Relaxed structures: Rb2AgCoCl6

In Rb2AgCoCl6, every Rb atom was replaced by Na, K or Cs. Each began in the structure of Rb2AgCoCl6, and the atoms and the lattice relaxed within its symmetry.

Rb2AgCoCl6 (P-3m1), relaxed in PBEsol (VASP):
{"group": "P-3m1", "cell": {"a": 6.839, "c": 6.525}, "sites": [["Ag", "1a", 0, 0, 0], ["Cl", "6i", 0.1548, 0.3096, 0.6995], ["Co", "1b", 0, 0, 0.5], ["Rb", "2d", "1/3", "2/3", 0.3026]]}

Rb2AgCoCl6 (P-3m1), relaxed in r2SCAN (VASP):
{"group": "P-3m1", "cell": {"a": 6.926, "c": 6.58}, "sites": [["Ag", "1a", 0, 0, 0], ["Cl", "6i", 0.1555, 0.311, 0.6994], ["Co", "1b", 0, 0, 0.5], ["Rb", "2d", "1/3", "2/3", 0.2982]]}

Rb2AgCoCl6 (P-3m1), relaxed in LDA (SIESTA):
{"group": "P-3m1", "cell": {"a": 6.633, "c": 6.381}, "sites": [["Ag", "1a", 0, 0, 0], ["Cl", "6i", 0.1604, 0.3208, 0.7009], ["Co", "1b", 0, 0, 0.5], ["Rb", "2d", "1/3", "2/3", 0.287]]}

Na2AgCoCl6 (P-3m1), unstable to distortion according to a learned potential, relaxed in r2SCAN (VASP):
{"group": "P-3m1", "cell": {"a": 6.663, "c": 6.678}, "sites": [["Ag", "1a", 0, 0, 0], ["Cl", "6i", 0.1596, 0.3191, 0.6966], ["Co", "1b", 0, 0, 0.5], ["Na", "2d", "1/3", "2/3", 0.398]]}

K2AgCoCl6 (P-3m1), relaxed in r2SCAN (VASP):
{"group": "P-3m1", "cell": {"a": 6.79, "c": 6.633}, "sites": [["Ag", "1a", 0, 0, 0], ["Cl", "6i", 0.1576, 0.3152, 0.6986], ["Co", "1b", 0, 0, 0.5], ["K", "2d", "1/3", "2/3", 0.3251]]}

Cs2AgCoCl6 (P-3m1), relaxed in r2SCAN (VASP):
{"group": "P-3m1", "cell": {"a": 7.138, "c": 6.504}, "sites": [["Ag", "1a", 0, 0, 0], ["Cl", "6i", 0.1522, 0.3044, 0.7001], ["Co", "1b", 0, 0, 0.5], ["Cs", "2d", "1/3", "2/3", 0.262]]}

Cs2AgCoCl6 (P-3m1), relaxed in LDA (SIESTA):
{"group": "P-3m1", "cell": {"a": 6.8, "c": 6.253}, "sites": [["Ag", "1a", 0, 0, 0], ["Cl", "6i", 0.1587, 0.3173, 0.7015], ["Co", "1b", 0, 0, 0.5], ["Cs", "2d", "1/3", "2/3", 0.2467]]}

Cs2AgCoCl6 (P-3m1), held on the lattice of Rb2AgCoCl6, relaxed in PBEsol (VASP):
{"group": "P-3m1", "cell": {"a": 6.84, "c": 6.525}, "sites": [["Ag", "1a", 0, 0, 0], ["Cl", "6i", 0.1549, 0.3098, 0.6992], ["Co", "1b", 0, 0, 0.5], ["Cs", "2d", "1/3", "2/3", 0.2637]]}

Cs2AgCoCl6 (P-3m1), held on the lattice of Rb2AgCoCl6, relaxed in r2SCAN (VASP):
{"group": "P-3m1", "cell": {"a": 6.925, "c": 6.58}, "sites": [["Ag", "1a", 0, 0, 0], ["Cl", "6i", 0.1556, 0.3113, 0.6991], ["Co", "1b", 0, 0, 0.5], ["Cs", "2d", "1/3", "2/3", 0.2502]]}
